Relaxed structures: P6/mmm ZrB2(10-11) on Im-3m Fe(100)

3 cells of ZrB2(10-11) on 5 of Fe(100), with [01-1-1] along [02-1]; the film is strained by +0.7% and −4.9% in the plane and +0.5% along its normal. The learned potential PET-MAD placed the film on the substrate, for up to three pairs of terminations. DFT then relaxed up to 6 Å on each side of the interface, with the rest of the substrate held and the rest of the film rigid, and the same atoms of each slab alone.

The interface (36 B, 45 Fe and 18 Zr atoms), relaxed in r2SCAN+rVV10:
99
Lattice="2.855 5.7099 0 -5.7099 2.855 0 0 0 38.4" pbc="T T F"
Fe 0 0 6.967
Fe -2.855 2.855 6.967
Fe 0 2.855 6.967
Fe -2.855 5.71 6.967
Fe 0 5.71 6.967
Fe -1.427 1.427 8.394
Fe -4.282 4.282 8.394
Fe -1.428 4.282 8.394
Fe 1.427 4.282 8.394
Fe -1.427 7.137 8.394
Fe 0 0 9.822
Fe -2.855 2.855 9.822
Fe 0 2.855 9.822
Fe -2.855 5.71 9.822
Fe 0 5.71 9.822
Fe -1.427 1.427 11.249
Fe -4.282 4.282 11.249
Fe -1.428 4.282 11.249
Fe 1.427 4.282 11.249
Fe -1.427 7.137 11.249
Fe 0 0 12.677
Fe -2.855 2.855 12.677
Fe 0 2.855 12.677
Fe -2.855 5.71 12.677
Fe 0 5.71 12.677
Fe -1.413 1.453 14.094
Fe -4.238 4.284 14.092
Fe -1.42 4.29 14.1
Fe 1.442 4.299 14.075
Fe -1.423 7.146 14.097
Fe -5.643 2.902 15.458
Fe 0.076 2.878 15.49
Fe -2.832 5.668 15.543
Fe -0.019 5.796 15.513
Fe -2.813 2.851 15.594
Fe 1.506 4.369 16.743
Fe -1.184 1.459 16.898
Fe -1.378 4.327 16.96
Fe -1.587 7.264 17.066
Fe -4.228 4.16 17.161
Fe 0.333 3.182 18.229
Fe -0.043 5.97 18.156
Fe -2.206 2.681 18.621
Fe -2.819 5.563 18.577
Fe 2.187 5.457 18.662
B -2.974 3.848 20.134
B 1.776 3.812 20.055
B 0.836 6.658 20.065
Zr -1.511 7.454 20.347
Zr 0.369 1.735 20.388
Zr -0.606 4.597 20.404
B -1.987 2.554 20.792
B -2.931 5.427 20.794
B 1.842 5.411 20.792
B -5.635 2.919 22.223
B -0.877 2.918 22.223
B -1.832 5.785 22.226
Zr -3.239 3.724 22.592
Zr 1.514 3.721 22.581
Zr 0.564 6.576 22.577
B 0.119 1.668 22.939
B -0.835 4.524 22.94
B -1.782 7.38 22.937
B -3.578 2.023 24.408
B -4.531 4.88 24.41
B 0.227 4.878 24.41
Zr -1.173 2.825 24.769
Zr -2.126 5.682 24.768
Zr 2.633 5.68 24.766
B -3.533 3.625 25.129
B 1.226 3.625 25.129
B 0.274 6.48 25.129
B -1.506 1.129 26.593
B -2.457 3.984 26.593
B -3.409 6.839 26.593
Zr 0.873 1.922 26.945
Zr -0.079 4.777 26.945
Zr -1.031 7.632 26.945
B -1.479 2.724 27.304
B -2.43 5.579 27.304
B 2.328 5.579 27.304
B -5.191 3.072 28.783
B -0.433 3.072 28.783
B -1.385 5.927 28.783
Zr -1.838 1.018 29.099
Zr -2.79 3.873 29.099
Zr -3.742 6.728 29.099
B 0.566 1.819 29.483
B -0.386 4.674 29.483
B -1.337 7.529 29.483
B -3.099 2.182 31.022
B -4.05 5.037 31.022
B 0.708 5.037 31.022
Zr -5.467 2.98 31.286
Zr -0.709 2.98 31.286
Zr -1.66 5.835 31.286
B -3.002 3.799 31.527
B 1.756 3.799 31.527
B 0.805 6.654 31.527

The strained slab of P6/mmm ZrB2(10-11) alone (36 B and 18 Zr atoms), relaxed in r2SCAN+rVV10:
54
Lattice="2.855 5.7099 0 -5.7099 2.855 0 0 0 25.6" pbc="T T F"
B -3.051 3.825 7.106
B 1.708 3.825 7.105
B 0.756 6.68 7.106
Zr 0.395 1.801 7.338
Zr -0.557 4.656 7.338
Zr -1.509 7.511 7.338
B -1.989 2.593 7.625
B -2.94 5.448 7.625
B 1.818 5.447 7.625
B -5.63 2.966 9.146
B -0.872 2.965 9.146
B -1.824 5.82 9.146
Zr -3.222 3.768 9.549
Zr 1.536 3.768 9.549
Zr 0.585 6.623 9.549
B 0.134 1.714 9.855
B -0.818 4.569 9.855
B -1.77 7.425 9.855
B -3.562 2.068 11.354
B -4.514 4.923 11.354
B 0.244 4.923 11.354
Zr -1.151 2.873 11.706
Zr -2.102 5.727 11.706
Zr 2.656 5.727 11.706
B -3.514 3.67 12.069
B 1.244 3.67 12.069
B 0.292 6.525 12.069
B -1.487 1.174 13.533
B -2.439 4.029 13.533
B -3.391 6.884 13.533
Zr -3.868 1.968 13.886
Zr 0.891 1.968 13.886
Zr -0.061 4.823 13.886
B -1.46 2.769 14.244
B -2.412 5.624 14.244
B 2.346 5.624 14.244
B -5.173 3.117 15.723
B -0.415 3.117 15.723
B -1.367 5.972 15.723
Zr -1.82 1.063 16.039
Zr -2.772 3.918 16.039
Zr -3.724 6.773 16.039
B 0.584 1.864 16.423
B -0.367 4.719 16.423
B -1.319 7.574 16.423
B -3.08 2.228 17.962
B -4.032 5.083 17.962
B 0.726 5.083 17.962
Zr -5.449 3.026 18.226
Zr -0.69 3.026 18.226
Zr -1.642 5.88 18.226
B -2.984 3.844 18.467
B 1.774 3.844 18.467
B 0.823 6.699 18.467
